Relaxed crystal structures

Th2NiSi3 (Fmmm), relaxed in r2SCAN:
{"group": "Fmmm", "cell": {"a": 8.012, "b": 8.597, "c": 13.867}, "sites": [["Th", "8f", 0.25, 0.25, 0.25], ["Th", "8h", 0, 0.245, 0], ["Ni", "8i", 0, 0, 0.3339], ["Si", "8i", 0, 0, 0.1721], ["Si", "16n", 0.2419, 0, 0.4143]]}

CoNiSi3 (P63mc), relaxed in r2SCAN:
{"group": "P6_3mc", "cell": {"a": 3.614, "c": 11.21}, "sites": [["Co", "2b", "1/3", "2/3", 0.143], ["Ni", "2b", "1/3", "2/3", 0.3555], ["Si", "2a", 0, 0, 0.2449], ["Si", "2b", "1/3", "2/3", 0.5657], ["Si", "2b", "1/3", "2/3", 0.9404]]}

Ho2NiSi3 (P6/mmm), relaxed in r2SCAN:
{"group": "P6/mmm", "cell": {"a": 7.884, "c": 4.027}, "sites": [["Ho", "1a", 0, 0, 0], ["Ho", "3f", 0.5, 0, 0], ["Ni", "2d", "1/3", "2/3", 0.5], ["Si", "6m", 0.1714, 0.3428, 0.5]]}
